Relaxed structures from a DFT study of N on O's site in amorphous In-Ga-Zn oxide (In:Ga:Zn = 2:1:1)

They can include metastable forms and reference structures, such as a clean host or a free molecule. Learned potentials proposed many of the starting structures, and made any amorphous part.

A periodic cell (Ga18In36NO98Zn18, charge -1), relaxed in HSE06:
171
Lattice="13.1901 0 0 0 13.1901 0 0 0 13.1901" pbc="T T T"
O 6.415 4.078 0.004
O 12.996 12.917 0.042
O 1.968 1.381 0.109
In 7.026 2.13 0.273
O 4.347 6.527 0.254
O 1.282 10.333 0.348
O 10.916 1.761 0.414
O 2.828 4.293 0.449
O 10.011 11.47 0.408
Ga 9.258 4.855 0.553
In 5.697 11.588 0.613
O 11.083 4.942 0.721
In 9.794 9.527 0.693
Zn 4.725 4.501 0.834
O 4.745 2.299 1.045
Zn 7.126 7.36 0.991
O 11.802 8.855 1.106
O 4.221 10.119 1.088
Ga 1.923 2.933 1.18
O 0.103 3.283 1.177
O 8.574 3.297 1.383
O 2 7.122 1.48
In 3.868 8.142 1.604
Zn 12.337 1.623 1.708
In 0.55 11.855 1.687
O 8.278 5.902 1.794
Zn 9.733 1.883 2.047
O 8.502 8.567 1.974
O 4.45 12.854 2.026
O 7.105 1.033 2.098
O 7.137 11.322 2.118
Ga 5.287 1.248 2.429
O 5.825 7.9 2.502
In 11.945 4.619 2.593
O 9.762 0.078 2.793
O 5.455 4.661 2.832
Ga 8.012 12.768 2.846
O 13.12 0.369 2.914
O 2.432 2.515 2.879
Zn 6.921 9.548 2.861
O 12.289 10.931 2.926
In 7.497 4.31 3.031
Ga 12.043 9.122 2.958
O 1.986 11.328 3.013
O 11.19 2.755 3.084
In 9.154 7.062 3.374
Ga 3.566 12.093 3.434
In 1.676 6.729 3.495
O 0.504 4.969 3.636
O 3.144 8.288 3.578
O 10.796 5.9 3.791
O 13.175 7.965 3.776
Zn 1.345 1.335 3.972
In 3.801 3.617 3.98
In 5.274 6.527 3.98
O 10.507 8.623 4.01
In 11.419 12.612 3.963
O 5.165 1.991 4.051
O 4.686 10.855 4.227
O 8.309 2.948 4.322
O 3.392 5.624 4.324
O 7.438 6.138 4.488
O 2.705 0.023 4.724
O 7.348 9.795 4.713
O 7.556 12.974 4.655
Zn 10.234 2.741 4.813
Zn 1.273 11.615 4.811
Ga 3.739 9.379 4.894
Zn 9.333 9.694 5.215
In 6.777 1.911 5.335
In 11.883 7.173 5.253
O 10.323 11.336 5.298
O 10.697 0.909 5.468
O 0.638 2.157 5.549
In 6.224 11.502 5.532
In 0.323 4.169 5.57
O 4.871 7.957 5.565
O 2.351 10.258 5.721
O 12.907 12.285 5.659
O 3.212 2.976 5.908
O 11.508 3.68 5.996
O 6.012 3.802 6.211
O 0.357 6.128 6.231
In 9.174 12.898 6.234
O 5.299 0.131 6.321
Zn 12.42 1.15 6.392
Zn 7.359 5.266 6.41
In 6.858 8.607 6.438
In 3.335 0.901 6.556
O 12.33 8.806 6.665
O 10.632 6.459 6.753
In 11.881 10.825 6.795
O 7.847 1.303 7.022
N 8.82 9.055 6.982
O 5.412 10.107 7.01
Ga 4.403 3.719 7.106
O 8.818 4.19 7.083
Ga 10.578 4.705 7.173
O 7.635 11.782 7.193
O 6.489 6.777 7.446
In 4.235 7.189 7.43
Zn 0.535 7.609 7.502
In 2.128 10.517 7.696
O 2.371 8.256 7.773
Zn 9.904 7.772 7.871
O 3.878 5.236 7.991
O 10.435 11.973 7.953
O 2.483 12.726 7.972
In 6.391 0.032 8.08
O 4.375 2.145 8.11
O 12.705 1.155 8.288
O 0.153 10.93 8.42
In 8.259 2.71 8.486
In 8.758 10.45 8.555
Zn 0.612 12.923 8.836
O 11.248 4.405 8.884
O 9.966 1.656 8.986
In 5.272 10.1 9.095
O 4.62 8.144 9.233
Zn 7.015 7.304 9.323
O 10.577 9.273 9.354
Ga 10.066 13.082 9.386
O 8.989 6.975 9.54
O 3.084 10.426 9.524
O 6.679 1.404 9.64
In 11.861 2.511 9.564
O 0.402 7.881 9.564
O 7.191 9.348 9.636
O 5.404 12.125 9.596
Zn 12.502 9.644 9.7
O 8.072 4.181 9.815
O 8.541 12.161 9.835
Ga 4.955 2.169 9.851
Zn 4.182 5.32 9.929
In 2.569 8.3 10.012
In 3.275 12.453 10.168
In 9.866 5.12 10.364
O 5.103 3.791 10.558
O 5.867 6.416 10.668
Ga 10.017 8.088 10.666
O 1.251 12.849 10.658
O 3.788 1.183 10.809
O 10.944 0.187 11.005
O 3.067 6.47 10.967
O 11.216 6.728 11.009
Ga 13.024 6.767 10.988
In 7.112 12.917 11.157
O 13.115 2.258 11.279
O 10.669 3.286 11.302
In 6.854 4.738 11.344
Zn 7.373 9.422 11.631
O 12.256 10.074 11.623
O 0.427 5.201 11.732
O 3.54 8.913 11.834
Ga 4.848 7.45 11.9
Ga 0.759 0.796 11.988
O 8.341 1.315 12.043
Ga 10.116 1.623 11.998
O 8.731 5.438 12.133
O 9.182 8.814 12.068
O 0.768 7.777 12.219
O 6.821 11.14 12.165
In 11.465 11.863 12.317
O 3.606 11.994 12.299
In 12.33 3.789 12.567
O 6.336 8.223 12.71
O 5.935 0.384 12.781
In 3.917 0.896 12.866
In 2.121 6.087 12.864
Ga 3.029 10.358 12.879
Ga 13.14 9.166 13.002
